Relaxed structures from a DFT study of these cases:
- a single Rh adatom on TiN(111), with a full layer of NH in the places of the next N
- a 2-atom Rh cluster on TiN(111), with a full layer of NH in the places of the next N
- a 3-atom Rh cluster on TiN(111), with a full layer of NH in the places of the next N
- a 4-atom Rh cluster on TiN(111), with a full layer of NH in the places of the next N
- a 5-atom Rh cluster on TiN(111), with a full layer of NH in the places of the next N
- a 6-atom Rh cluster on TiN(111), with a full layer of NH in the places of the next N

They can include metastable forms and reference structures, such as a clean host or a free molecule. Learned potentials proposed many of the starting structures, and made any amorphous part.

A slab (H12N48O12Rh6Ti48, net moment 2.6 μB), relaxed in PBEsol with the first 48 atoms held:
126
Lattice="10.3475 0 0 -5.1737 8.9612 0 0 0 28.9" pbc="T T F"
O 1.725 0 2
O 6.898 0 2
O -0.862 1.494 2
O 4.311 1.494 2
O 1.725 2.987 2
O 6.898 2.987 2
O -0.862 4.481 2
O 4.311 4.481 2
O -3.449 5.974 2
O 1.725 5.974 2
O -0.862 7.468 2
O 4.311 7.468 2
Ti 3.449 0 2.95
Ti 8.623 0 2.95
Ti 0.862 1.494 2.95
Ti 6.036 1.494 2.95
Ti -1.725 2.987 2.95
Ti 3.449 2.987 2.95
Ti 0.862 4.481 2.95
Ti 6.036 4.481 2.95
Ti -1.725 5.974 2.95
Ti 3.449 5.974 2.95
Ti -4.312 7.468 2.95
Ti 0.862 7.468 2.95
N 0 0 4.17
N 5.174 0 4.17
N 2.587 1.494 4.17
N 7.761 1.494 4.17
N 0 2.987 4.17
N 5.174 2.987 4.17
N -2.587 4.481 4.17
N 2.587 4.481 4.17
N 0 5.974 4.17
N 5.174 5.974 4.17
N -2.587 7.468 4.17
N 2.587 7.468 4.17
Ti 1.725 0 5.389
Ti 6.898 0 5.389
Ti -0.862 1.494 5.389
Ti 4.311 1.494 5.389
Ti 1.725 2.987 5.389
Ti 6.898 2.987 5.389
Ti -0.862 4.481 5.389
Ti 4.311 4.481 5.389
Ti -3.449 5.974 5.389
Ti 1.725 5.974 5.389
Ti -0.862 7.468 5.389
Ti 4.311 7.468 5.389
N 0.86 1.496 6.588
N 6.034 1.491 6.588
N -1.724 2.988 6.588
N 3.445 2.989 6.596
N 0.867 4.483 6.603
N 6.034 4.483 6.59
N -1.721 5.975 6.592
N 3.45 5.975 6.603
N 0.866 7.465 6.603
N 6.034 7.467 6.591
N -1.725 8.959 6.59
N 3.446 8.959 6.597
Ti 0.004 0.001 7.791
Ti 5.167 0.012 7.799
Ti 2.574 1.483 7.793
Ti 7.748 1.505 7.793
Ti -0.008 2.976 7.799
Ti 5.177 2.986 7.785
Ti -2.585 4.481 7.791
Ti 2.588 4.494 7.83
Ti -0.003 5.974 7.811
Ti 5.186 5.974 7.81
Ti -2.587 7.467 7.795
Ti 2.587 7.454 7.831
N 1.722 0.003 9.009
N 4.309 1.495 9.008
N 9.483 1.494 9.007
N 1.71 2.994 9.008
N 6.895 2.984 9.005
N -0.852 4.477 9.011
N 4.31 4.503 9.022
N -3.441 5.974 9.01
N 4.312 7.445 9.026
N -0.853 7.473 9.011
N 1.709 8.955 9.008
N 1.755 5.974 9.078
Ti 8.646 0.045 10.164
Ti 3.477 2.945 10.165
Ti -1.723 3.001 10.224
Ti 6.037 4.426 10.177
Ti -1.766 5.973 10.187
Ti -4.314 7.518 10.198
Ti -1.728 8.946 10.228
Ti 0.867 1.512 10.251
Ti 6.04 1.476 10.252
Ti 0.852 4.473 10.267
Ti 0.85 7.476 10.267
Ti 3.517 5.975 10.386
N -0.01 0.023 11.291
N 2.591 1.493 11.294
N 7.764 1.497 11.294
N -0.008 2.991 11.322
N 5.167 2.97 11.29
N 7.746 4.49 11.309
N -2.595 7.464 11.304
N -0.007 8.959 11.322
N 2.593 4.388 11.352
N -0.077 5.973 11.385
N 2.586 7.569 11.352
N 5.26 5.982 11.478
H 6.193 5.824 11.916
H 2.846 3.868 12.217
H -0.724 5.974 12.191
H 2.819 8.101 12.215
H 2.622 1.49 12.319
H 7.796 1.506 12.319
H 5.135 3.067 12.313
H 7.78 4.373 12.328
H -2.609 7.528 12.327
H 5.125 8.899 12.315
H 0.042 3.067 12.353
Rh 1.752 5.976 12.387
H 0.038 8.882 12.352
Rh 4.121 6.04 13.14
Rh 0.966 4.766 14.437
Rh 0.922 7.141 14.451
Rh 3.217 4.801 15.008
Rh 3.169 7.196 15.038
